Relaxed surfaces of Sc7Zr11B34HgBi (P3m1)

Miller indices refer to the conventional cell with roughly a = 3.2 Å, c = 68.1 Å. A slab's termination, or an adsorbate's site, needn't be the most stable one. Unless it was free, the lattice is the bulk crystal's, which may come from another functional.

A (01-11) slab (136 B, 4 Bi, 4 Hg, 28 Sc and 44 Zr atoms), relaxed in r2SCAN with the first 94 atoms held:
216
Lattice="3.1687 0 0 -1.5843 68.1777 0 0 0 28.0222" pbc="T T F"
B 0 11.508 11.667
B 1.584 32.746 11.727
Zr 0 55.792 11.714
B 0 7.963 11.81
B 1.584 29.235 11.868
Zr 0 52.254 11.857
B 0 4.398 11.953
B 1.584 25.678 12.012
Sc 0 48.71 11.999
Bi 0 0.154 12.124
Zr 0 45.178 12.142
B 1.584 22.167 12.153
Hg 1.584 65.246 12.249
B 1.584 18.61 12.296
Sc 0 41.645 12.284
B 1.584 15.1 12.438
Zr 0 38.099 12.427
B 1.584 61.172 12.413
B 1.584 11.544 12.581
Zr 0 34.571 12.569
B 1.584 57.605 12.556
B 1.584 7.997 12.724
Sc 0 31.027 12.712
B 1.584 54.059 12.699
B 1.584 50.506 12.842
B 1.584 4.421 12.868
Zr 0 27.49 12.854
Sc 0 23.96 12.996
B 1.584 46.995 12.984
Zr 0 20.429 13.139
B 1.584 43.434 13.127
Sc 0 16.893 13.281
B 1.584 39.923 13.269
B 0 61.217 13.326
Zr 0 13.35 13.424
B 1.584 36.372 13.412
B 0 57.643 13.47
Zr 0 9.812 13.566
B 1.584 32.82 13.555
B 0 54.096 13.613
Zr 0 6.255 13.71
B 1.584 29.309 13.696
Sc 0 2.806 13.849
B 1.584 25.752 13.84
B 0 50.542 13.756
B 0 47.032 13.898
B 1.584 22.24 13.981
B 0 43.471 14.041
B 1.584 18.684 14.124
B 0 39.96 14.183
Sc 1.584 62.903 14.174
B 1.584 15.174 14.266
B 0 36.409 14.326
Zr 1.584 59.458 14.313
B 1.584 11.619 14.409
B 0 32.856 14.469
Zr 1.584 55.902 14.456
B 1.584 8.073 14.552
B 0 29.346 14.61
Zr 1.584 52.365 14.599
B 1.584 4.509 14.695
Sc 1.584 48.82 14.741
B 0 25.789 14.754
Bi 1.584 0.264 14.866
B 0 22.277 14.895
Zr 1.584 45.288 14.884
B 0 18.721 15.038
Sc 1.584 41.756 15.026
Hg 0 65.356 14.991
B 0 15.21 15.18
Zr 1.584 38.209 15.169
B 0 61.282 15.155
B 0 11.654 15.323
Zr 1.584 34.681 15.311
B 0 57.716 15.298
B 0 54.17 15.441
B 0 8.108 15.466
Sc 1.584 31.137 15.454
B 0 4.531 15.61
Zr 1.584 27.6 15.596
B 0 50.616 15.584
Sc 1.584 24.07 15.738
B 0 47.105 15.726
Zr 1.584 20.539 15.881
B 0 43.545 15.869
Sc 1.584 17.003 16.023
B 0 40.034 16.011
B 1.584 61.327 16.068
Zr 1.584 13.46 16.166
B 0 36.482 16.154
B 1.584 57.753 16.212
Zr 1.584 9.923 16.308
B 0 32.93 16.297
B 1.584 54.206 16.355
B 1.584 46.796 7.899
B 1.584 39.793 8.159
B 1.584 36.099 8.257
B 0 46.815 8.366
B 1.584 29.101 8.602
B 0 39.818 8.644
B 0 36.104 8.759
B 1.584 22.038 8.887
Zr 1.584 55.688 9.025
B 1.584 15.05 9.149
B 0 29.118 9.072
B 1.584 11.427 9.24
Zr 1.584 52.165 9.2
Sc 1.584 48.681 9.306
B 1.584 7.858 9.389
B 0 22.055 9.357
Zr 1.584 45.034 9.461
B 1.584 4.225 9.579
B 0 15.078 9.64
Sc 1.584 41.639 9.606
Zr 1.584 37.975 9.67
B 0 11.446 9.759
B 0 7.881 9.912
Zr 1.584 34.393 9.871
B 0 57.319 9.852
Sc 1.584 30.97 10.019
B 0 53.948 9.968
B 0 61.134 10.047
B 0 4.243 10.075
B 0 50.446 10.137
Zr 1.584 27.343 10.164
Sc 1.584 23.909 10.303
B 0 46.904 10.251
Zr 1.584 20.282 10.449
B 0 39.853 10.53
B 0 43.338 10.457
B 1.584 61.121 10.531
Sc 1.584 16.885 10.596
B 1.584 57.481 10.643
Zr 1.584 13.269 10.686
B 0 36.223 10.658
Zr 1.584 9.705 10.834
B 0 32.708 10.868
B 1.584 53.995 10.858
Zr 1.584 6.119 10.964
B 0 29.208 10.965
B 1.584 50.465 11.02
B 0 25.647 11.148
Sc 1.584 2.595 11.159
B 0 22.144 11.249
B 1.584 46.924 11.153
B 1.584 43.369 11.336
B 0 18.586 11.438
B 1.584 39.869 11.435
B 0 15.109 11.533
Zr 0 59.279 11.52
Sc 0 62.878 11.484
B 1.584 36.271 11.561
B 0 29.422 16.408
Zr 1.584 6.389 16.459
B 1.584 50.609 16.49
B 0 25.867 16.583
B 1.584 47.127 16.585
Sc 1.584 2.928 16.666
B 0 22.355 16.696
B 1.584 43.566 16.773
B 0 18.795 16.869
B 1.584 40.031 16.888
B 0 15.253 17.003
B 1.584 36.554 17.043
Zr 0 59.607 17.006
Sc 0 63.032 16.97
B 0 11.729 17.159
B 1.584 32.963 17.204
Zr 0 56.09 17.233
B 0 8.203 17.303
B 1.584 29.459 17.288
Zr 0 52.45 17.339
Sc 0 48.833 17.428
B 0 4.668 17.477
B 1.584 25.889 17.486
B 1.584 22.382 17.575
Zr 0 45.428 17.573
Sc 0 41.801 17.722
B 1.584 18.812 17.771
Zr 0 38.327 17.813
Hg 1.584 65.451 17.817
B 1.584 15.258 17.888
B 1.584 61.366 17.923
Bi 0 0.416 17.992
Zr 0 34.835 18.015
B 1.584 11.756 18.057
Sc 0 31.183 18.139
B 1.584 57.888 18.078
B 1.584 8.246 18.195
Zr 0 27.761 18.276
B 1.584 54.305 18.267
B 1.584 4.708 18.365
Sc 0 24.121 18.424
B 1.584 50.642 18.382
Zr 0 20.685 18.564
Sc 0 17.04 18.718
B 1.584 43.655 18.664
Zr 0 13.553 18.824
B 0 54.303 18.776
B 0 61.431 18.802
B 0 50.667 18.873
B 0 58.057 18.868
Zr 0 10.042 18.987
Zr 0 6.542 19.127
B 1.584 33.045 19.084
B 0 43.672 19.135
B 1.584 25.981 19.372
Sc 0 3.195 19.502
B 0 33.054 19.557
B 1.584 18.903 19.658
Zr 1.584 59.637 19.717
Sc 1.584 63.086 19.711
B 0 25.998 19.84
B 0 18.921 20.125
Hg 0 65.606 20.731
Bi 1.584 0.975 21.089

A (01-12) slab (136 B, 4 Bi, 4 Hg, 28 Sc and 44 Zr atoms), relaxed in r2SCAN with the first 102 atoms held:
216
Lattice="3.1687 0 0 0 68.3432 0 0 0 28.5236" pbc="T T F"
B 1.584 22.297 11.715
B 1.584 43.586 11.835
B 0 8.09 11.942
Sc 0 31.172 11.918
B 0 54.259 11.893
B 1.584 18.749 12.001
B 1.584 40.084 12.118
Sc 1.584 63.081 12.1
B 0 4.535 12.229
Zr 0 27.644 12.202
B 0 50.714 12.179
B 1.584 15.247 12.283
B 1.584 36.541 12.403
Zr 1.584 59.644 12.377
Sc 0 24.122 12.486
B 0 47.212 12.461
Bi 0 0.3 12.57
B 1.584 11.7 12.569
B 1.584 32.997 12.688
B 0 43.66 12.747
Zr 1.584 56.097 12.663
Zr 0 20.6 12.77
Hg 0 65.565 12.818
B 1.584 8.161 12.854
Zr 1.584 52.569 12.947
B 1.584 29.495 12.971
B 0 40.157 13.029
B 1.584 4.594 13.141
Sc 0 17.072 13.054
B 0 61.501 13.145
Sc 1.584 49.032 13.232
Zr 0 13.538 13.339
B 1.584 25.947 13.256
B 0 36.614 13.315
B 0 57.943 13.432
B 1.584 22.444 13.539
Zr 1.584 45.509 13.516
Zr 0 10.009 13.623
B 0 33.071 13.6
B 0 54.406 13.717
B 1.584 18.896 13.825
Sc 1.584 41.985 13.8
Zr 0 6.46 13.909
B 0 29.568 13.882
B 0 50.861 14.002
B 1.584 15.394 14.107
Zr 1.584 38.447 14.085
B 1.584 61.583 14.056
Sc 0 3.019 14.186
B 0 26.02 14.168
B 0 47.359 14.284
B 1.584 58.017 14.343
B 1.584 11.848 14.392
Zr 1.584 34.928 14.368
B 0 22.517 14.45
B 0 43.807 14.571
B 1.584 54.479 14.628
B 1.584 8.311 14.677
B 0 18.969 14.736
Sc 1.584 31.392 14.653
Sc 0 63.301 14.835
Zr 1.584 27.864 14.937
B 0 40.304 14.853
B 1.584 50.934 14.914
B 1.584 4.755 14.964
B 0 15.467 15.018
B 0 36.761 15.138
Zr 0 59.865 15.112
Sc 1.584 24.342 15.221
B 1.584 47.432 15.196
Bi 1.584 0.521 15.305
B 0 11.92 15.304
B 0 33.218 15.424
Zr 0 56.318 15.398
Zr 1.584 20.82 15.505
B 1.584 43.88 15.482
B 0 8.382 15.589
Hg 1.584 65.786 15.553
B 0 29.715 15.706
Zr 0 52.789 15.682
Sc 1.584 17.293 15.789
B 1.584 40.377 15.765
B 0 4.814 15.877
B 1.584 61.721 15.88
B 0 26.167 15.992
Sc 0 49.253 15.967
Zr 1.584 13.758 16.074
B 1.584 36.835 16.05
B 1.584 58.164 16.167
B 0 22.664 16.274
B 1.584 33.291 16.336
Zr 0 45.73 16.251
Zr 1.584 10.229 16.358
Sc 0 42.205 16.535
B 1.584 54.626 16.452
Zr 1.584 6.681 16.644
B 0 19.116 16.56
B 1.584 29.789 16.618
B 1.584 51.081 16.738
B 0 15.615 16.842
Zr 0 38.668 16.82
B 0 61.803 16.791
B 1.584 29.092 7.895
B 0 29.131 8.36
B 1.584 22.044 8.459
B 0 22.078 8.928
B 1.584 15.067 8.998
Zr 1.584 34.511 8.994
B 1.584 11.449 9.236
Sc 1.584 31.03 9.23
B 0 46.958 9.203
B 1.584 7.89 9.528
B 0 15.113 9.488
Zr 1.584 27.394 9.527
B 1.584 46.994 9.672
B 0 11.49 9.755
Sc 1.584 23.968 9.804
B 0 36.129 9.756
B 0 39.94 9.754
B 1.584 4.267 9.863
B 0 7.934 10.049
B 0 32.826 10.009
Zr 0 55.908 9.994
Zr 1.584 20.347 10.088
B 0 29.296 10.245
B 1.584 39.961 10.228
Zr 0 52.37 10.302
B 0 4.304 10.358
Sc 1.584 16.957 10.371
B 1.584 36.328 10.544
Sc 0 48.889 10.538
Zr 1.584 13.349 10.606
B 0 25.736 10.583
B 1.584 61.309 10.742
B 0 22.24 10.813
Zr 0 45.26 10.83
B 1.584 57.572 10.756
Zr 1.584 9.793 10.897
B 1.584 32.886 10.88
B 1.584 54.188 10.996
B 0 18.691 11.145
B 1.584 29.346 11.145
Sc 0 41.84 11.119
Zr 1.584 6.215 11.171
B 0 61.336 11.247
Zr 0 38.158 11.318
B 1.584 50.685 11.3
B 0 15.22 11.378
Sc 1.584 2.702 11.507
B 1.584 25.799 11.46
B 0 57.759 11.549
B 1.584 47.154 11.558
B 0 11.633 11.66
Zr 0 34.687 11.697
B 1.584 26.227 16.895
Sc 1.584 3.247 16.992
B 1.584 47.568 16.984
B 0 12.069 17.138
B 1.584 22.727 17.136
Zr 0 35.214 17.136
B 0 58.272 17.071
Sc 0 31.535 17.333
B 1.584 44.025 17.309
B 0 8.542 17.417
B 0 54.731 17.366
B 1.584 19.171 17.463
Zr 0 28.118 17.623
B 1.584 40.485 17.585
B 0 51.114 17.642
Sc 1.584 63.548 17.619
B 0 5.015 17.737
B 1.584 15.632 17.723
Zr 1.584 60.13 17.797
Sc 0 24.499 17.91
B 1.584 37.03 17.938
B 0 47.635 17.861
B 1.584 12.13 18.034
Zr 0 21.069 18.187
B 1.584 33.411 18.225
B 0 44.079 18.208
Zr 1.584 56.633 18.164
B 1.584 8.619 18.306
Bi 0 0.792 18.419
Zr 1.584 52.991 18.416
Hg 0 65.999 18.379
Sc 0 17.443 18.484
B 0 40.55 18.461
B 1.584 5.09 18.622
Sc 1.584 49.368 18.64
B 0 61.924 18.642
Zr 0 13.963 18.723
B 0 33.433 18.7
B 0 37.224 18.737
B 1.584 26.388 18.783
Zr 1.584 45.978 18.924
B 0 58.46 18.938
Zr 0 10.45 19.027
Sc 1.584 42.346 19.228
Zr 0 6.955 19.307
B 1.584 19.336 19.348
B 0 26.422 19.252
B 0 54.887 19.268
Zr 1.584 38.858 19.489
B 0 51.219 19.528
B 1.584 62.025 19.517
B 1.584 58.659 19.721
Sc 0 3.623 19.817
B 0 19.373 19.817
B 1.584 54.905 19.775
B 1.584 51.259 20.015
B 0 44.246 20.093
Sc 0 63.714 20.359
Zr 0 60.272 20.506
B 1.584 44.285 20.559
Hg 1.584 66.262 21.288
Bi 1.584 1.459 21.485

A (10-12) slab (136 B, 4 Bi, 4 Hg, 28 Sc and 44 Zr atoms), relaxed in r2SCAN with the first 135 atoms held:
216
Lattice="3.1687 0 0 0 68.3432 0 0 0 30.4993" pbc="T T F"
B 1.584 18.014 11.715
Sc 1.584 41.104 11.74
Zr 0 9.127 11.917
B 0 32.189 11.939
B 1.584 21.562 12.001
Zr 1.584 44.628 12.024
B 0 57.062 12.108
Zr 0 12.656 12.201
B 0 35.733 12.225
B 1.584 25.065 12.283
Sc 1.584 48.151 12.308
B 1.584 3.726 12.399
B 0 60.628 12.395
Sc 0 16.191 12.486
B 0 39.276 12.51
B 1.584 28.613 12.569
Zr 1.584 51.687 12.592
B 1.584 7.282 12.686
Zr 0 19.718 12.77
B 0 42.778 12.792
B 1.584 32.116 12.851
Zr 1.584 55.216 12.877
B 1.584 10.819 12.971
Sc 0 23.24 13.054
B 1.584 35.659 13.136
B 0 46.33 13.079
Zr 1.584 58.763 13.162
B 0 3.639 13.31
B 1.584 14.366 13.256
Zr 0 26.762 13.337
B 1.584 39.202 13.422
B 0 49.832 13.361
Sc 1.584 62.199 13.439
B 1.584 17.867 13.538
B 0 7.206 13.597
Sc 0 30.291 13.622
B 0 53.377 13.646
B 1.584 42.705 13.704
B 1.584 21.415 13.824
B 0 10.745 13.882
Zr 0 33.826 13.906
B 0 56.915 13.931
B 1.584 46.257 13.99
Sc 1.584 1.917 14.089
B 1.584 24.918 14.107
B 0 14.292 14.168
Zr 0 37.346 14.19
B 0 60.473 14.218
B 1.584 49.759 14.272
Zr 1.584 5.359 14.366
B 1.584 28.467 14.392
B 0 17.794 14.45
Sc 0 40.883 14.475
Hg 0 64.537 14.545
B 1.584 53.304 14.558
Zr 1.584 8.907 14.652
B 0 21.342 14.736
B 1.584 31.969 14.675
Zr 0 44.407 14.759
B 1.584 56.842 14.843
Bi 0 67.615 14.793
Zr 1.584 12.436 14.936
B 0 24.845 15.018
B 1.584 35.513 14.96
Sc 0 47.931 15.043
B 0 3.506 15.134
B 1.584 60.408 15.13
Sc 1.584 15.97 15.221
B 1.584 39.055 15.245
B 0 28.393 15.304
Zr 0 51.467 15.328
B 0 7.062 15.421
Zr 1.584 19.498 15.505
B 1.584 42.558 15.528
B 0 31.895 15.586
Zr 0 54.996 15.612
B 0 10.599 15.706
Sc 1.584 23.02 15.789
B 1.584 46.11 15.814
B 0 35.439 15.872
Zr 0 58.542 15.898
B 1.584 3.418 16.045
B 0 14.145 15.992
Zr 1.584 26.542 16.073
B 1.584 49.612 16.096
B 0 38.982 16.157
Sc 0 61.979 16.175
B 1.584 6.986 16.333
B 0 17.647 16.274
Sc 1.584 30.07 16.357
B 0 42.484 16.439
B 1.584 53.157 16.382
B 1.584 10.524 16.618
B 0 21.195 16.56
Zr 1.584 33.606 16.642
B 0 46.036 16.726
B 1.584 56.694 16.667
Sc 0 1.697 16.824
B 0 24.698 16.842
B 1.584 14.071 16.903
Zr 1.584 37.125 16.925
B 0 49.538 17.008
B 1.584 60.252 16.953
Zr 0 5.138 17.101
B 0 28.246 17.128
B 1.584 17.573 17.186
Sc 1.584 40.663 17.21
B 0 53.084 17.293
Hg 1.584 64.317 17.281
Zr 0 8.686 17.387
B 0 31.748 17.41
B 1.584 21.121 17.471
Zr 1.584 44.187 17.494
Bi 1.584 67.395 17.529
B 0 56.622 17.578
Zr 0 12.216 17.672
B 0 35.292 17.695
B 1.584 24.625 17.754
Sc 1.584 47.71 17.778
B 1.584 3.286 17.87
B 0 60.187 17.866
Sc 0 15.75 17.956
B 1.584 28.173 18.039
B 0 38.835 17.981
Zr 1.584 51.246 18.063
B 1.584 6.841 18.156
Zr 0 19.278 18.24
B 1.584 31.675 18.322
B 0 42.338 18.263
Zr 1.584 54.775 18.347
Sc 0 22.8 18.524
B 0 45.89 18.549
B 1.584 35.219 18.607
Zr 1.584 58.322 18.633
B 0 3.198 18.78
B 1.584 11.13 7.824
B 1.584 14.826 8.165
B 0 11.071 8.31
B 0 14.791 8.649
B 1.584 21.826 8.744
Zr 1.584 9.168 9.203
B 0 21.786 9.213
B 1.584 28.868 9.305
Zr 1.584 12.846 9.451
Sc 1.584 16.494 9.812
B 0 28.829 9.776
B 0 7.546 10.066
Zr 1.584 19.894 10.083
B 1.584 39.425 10.129
B 0 10.969 10.205
Sc 1.584 23.513 10.374
B 0 14.614 10.526
B 0 39.392 10.617
Zr 1.584 26.941 10.65
B 1.584 46.513 10.67
B 1.584 7.368 10.837
B 0 18.086 10.857
Sc 1.584 30.557 10.933
B 1.584 10.918 11.113
B 0 21.648 11.1
B 0 46.473 11.163
Zr 1.584 34.023 11.266
B 1.584 14.527 11.426
B 0 25.138 11.422
Zr 1.584 37.517 11.483
B 1.584 57.117 11.545
Zr 0 5.495 11.635
B 0 28.694 11.668
B 1.584 60.651 11.835
Zr 0 26.378 18.767
B 1.584 38.766 18.838
B 0 49.373 18.835
B 0 6.638 18.975
Sc 0 29.775 19.029
Sc 1.584 61.759 18.976
B 1.584 17.43 19.101
B 0 52.966 19.146
B 1.584 42.254 19.163
Zr 0 33.4 19.393
B 1.584 45.816 19.406
B 0 56.501 19.405
Sc 1.584 1.411 19.573
B 0 17.39 19.593
Zr 0 36.966 19.613
B 1.584 24.509 19.654
B 1.584 49.284 19.735
B 0 60.014 19.715
Zr 1.584 4.957 19.827
Sc 0 40.389 19.889
B 1.584 52.909 20.047
B 0 24.481 20.135
Hg 0 64.082 20.113
B 1.584 31.463 20.199
Zr 0 44.01 20.18
B 1.584 56.446 20.29
Sc 0 47.407 20.449
B 1.584 35.142 20.515
B 0 3.071 20.589
B 1.584 59.937 20.603
B 0 31.428 20.688
Zr 0 51.047 20.814
Bi 0 67.171 20.763
B 0 35.091 21.018
B 1.584 42.116 21.05
Zr 0 54.633 21.056
Zr 0 58.107 21.289
B 1.584 2.907 21.357
B 0 42.077 21.519
B 1.584 49.1 21.615
Sc 0 61.475 21.688
B 1.584 52.797 21.941
B 0 49.071 22.102
B 0 52.733 22.443
Sc 0 1.652 22.54
Hg 1.584 63.782 23.033
Bi 1.584 67.55 23.835

A (10-10) slab (136 B, 4 Bi, 4 Hg, 28 Sc and 44 Zr atoms), relaxed in r2SCAN with the first 108 atoms held:
216
Lattice="3.1687 0 0 0 68.1225 0 0 0 26.8914" pbc="T T F"
B 1.584 4.24 11.159
B 1.584 7.819 11.159
B 1.584 11.369 11.159
B 1.584 14.928 11.159
B 1.584 18.441 11.159
B 1.584 22 11.159
B 1.584 25.515 11.159
B 1.584 29.075 11.159
B 1.584 32.588 11.159
B 1.584 36.143 11.159
B 1.584 39.698 11.159
B 1.584 43.212 11.159
B 1.584 46.775 11.159
B 1.584 50.288 11.159
B 1.584 53.845 11.159
B 1.584 57.395 11.159
B 1.584 60.972 11.159
Sc 0 2.587 12.074
Zr 0 6.039 12.074
Zr 0 9.599 12.074
Zr 0 13.14 12.074
Sc 0 16.685 12.074
Zr 0 20.224 12.074
Sc 0 23.758 12.074
Zr 0 27.291 12.074
Sc 0 30.831 12.074
Zr 0 34.378 12.074
Zr 0 37.909 12.074
Sc 0 41.458 12.074
Zr 0 44.993 12.074
Sc 0 48.528 12.074
Zr 0 52.076 12.074
Zr 0 55.616 12.074
Zr 0 59.174 12.074
Sc 0 62.622 12.074
Bi 1.584 0.006 12.988
B 1.584 4.254 12.988
B 1.584 7.822 12.988
B 1.584 11.37 12.988
B 1.584 14.928 12.988
B 1.584 18.441 12.988
B 1.584 22 12.988
B 1.584 25.515 12.988
B 1.584 29.075 12.988
B 1.584 32.588 12.988
B 1.584 36.143 12.988
B 1.584 39.698 12.988
B 1.584 43.212 12.988
B 1.584 46.775 12.988
B 1.584 50.289 12.988
B 1.584 53.845 12.988
B 1.584 57.394 12.988
B 1.584 60.963 12.988
Hg 1.584 65.041 12.988
B 0 4.24 13.903
B 0 7.819 13.903
B 0 11.369 13.903
B 0 14.928 13.903
B 0 18.441 13.903
B 0 22 13.903
B 0 25.515 13.903
B 0 29.075 13.903
B 0 32.588 13.903
B 0 36.143 13.903
B 0 39.698 13.903
B 0 43.212 13.903
B 0 46.775 13.903
B 0 50.288 13.903
B 0 53.845 13.903
B 0 57.395 13.903
B 0 60.972 13.903
Sc 1.584 2.587 14.818
Zr 1.584 6.039 14.818
Zr 1.584 9.599 14.818
Zr 1.584 13.14 14.818
Sc 1.584 16.685 14.818
Zr 1.584 20.224 14.818
Sc 1.584 23.758 14.818
Zr 1.584 27.291 14.818
Sc 1.584 30.831 14.818
Zr 1.584 34.378 14.818
Zr 1.584 37.909 14.818
Sc 1.584 41.458 14.818
Zr 1.584 44.993 14.818
Sc 1.584 48.528 14.818
Zr 1.584 52.076 14.818
Zr 1.584 55.616 14.818
Zr 1.584 59.174 14.818
Sc 1.584 62.622 14.818
Bi 0 0.006 15.733
B 0 4.254 15.733
B 0 7.822 15.733
B 0 11.37 15.733
B 0 14.928 15.733
B 0 18.441 15.733
B 0 22 15.733
B 0 25.515 15.733
B 0 29.075 15.733
B 0 32.588 15.733
B 0 36.143 15.733
B 0 39.698 15.733
B 0 43.212 15.733
B 0 46.775 15.733
B 0 50.289 15.733
B 0 53.845 15.733
B 0 57.394 15.733
B 0 60.963 15.733
Hg 0 65.041 15.733
B 1.584 7.803 7.825
B 1.584 11.386 7.817
B 1.584 36.078 7.834
B 1.584 57.338 7.843
B 1.584 4.194 7.862
B 1.584 15.012 7.87
B 1.584 22.004 7.89
B 1.584 29.072 7.89
B 1.584 39.762 7.873
B 1.584 46.777 7.891
B 1.584 61.031 7.873
B 0 7.81 8.348
B 0 11.384 8.337
B 0 36.064 8.337
B 0 4.175 8.359
B 0 15.019 8.362
B 0 22.001 8.361
B 0 29.07 8.36
B 0 39.77 8.362
B 0 46.776 8.362
B 0 57.31 8.351
B 0 61.032 8.368
Zr 1.584 6.011 9.334
Zr 1.584 9.599 9.338
Zr 1.584 13.17 9.335
Zr 1.584 37.894 9.318
Zr 1.584 59.169 9.311
Sc 1.584 2.462 9.356
Sc 1.584 16.786 9.39
Zr 1.584 20.186 9.381
Sc 1.584 23.816 9.381
Zr 1.584 27.253 9.38
Sc 1.584 30.884 9.381
Zr 1.584 34.315 9.379
Sc 1.584 41.548 9.39
Zr 1.584 44.96 9.381
Sc 1.584 48.59 9.379
Zr 1.584 52.064 9.431
Zr 1.584 55.55 9.368
Sc 1.584 62.728 9.387
Bi 0 68.065 9.676
Hg 0 65.129 10.091
B 0 4.206 10.248
B 0 7.816 10.245
B 0 11.374 10.247
B 0 36.111 10.243
B 0 57.359 10.239
B 0 14.973 10.255
B 0 18.451 10.301
B 0 22.015 10.255
B 0 25.518 10.295
B 0 29.085 10.255
B 0 32.586 10.3
B 0 39.732 10.251
B 0 43.221 10.299
B 0 46.791 10.254
B 0 50.327 10.283
B 0 53.811 10.271
B 0 60.992 10.25
B 1.584 4.258 16.629
B 1.584 7.827 16.632
B 1.584 11.358 16.637
B 1.584 14.873 16.613
B 1.584 18.423 16.637
B 1.584 21.994 16.597
B 1.584 25.503 16.637
B 1.584 29.078 16.598
B 1.584 32.585 16.642
B 1.584 36.18 16.624
B 1.584 39.66 16.609
B 1.584 43.197 16.637
B 1.584 46.768 16.593
B 1.584 50.258 16.639
B 1.584 53.883 16.648
B 1.584 57.434 16.621
B 1.584 60.971 16.63
Zr 0 6.057 17.474
Zr 0 9.599 17.491
Zr 0 13.127 17.473
Sc 0 16.618 17.517
Zr 0 20.257 17.511
Sc 0 23.701 17.51
Zr 0 27.337 17.51
Sc 0 30.773 17.511
Zr 0 34.424 17.526
Zr 0 37.921 17.465
Sc 0 41.395 17.513
Zr 0 45.028 17.51
Sc 0 48.443 17.501
Zr 0 55.681 17.525
Zr 0 59.187 17.466
Sc 0 2.635 17.634
Zr 0 52.095 17.575
Sc 0 62.61 17.57
B 1.584 18.436 18.53
B 1.584 25.518 18.53
B 1.584 32.595 18.525
B 1.584 43.21 18.529
B 1.584 50.221 18.529
B 1.584 53.927 18.55
Hg 1.584 65.064 18.647
Bi 1.584 0.274 18.938
B 0 18.436 19
B 0 25.515 18.999
B 0 32.587 18.998
B 0 43.209 18.999
B 0 50.23 19.018
B 0 53.905 19.06
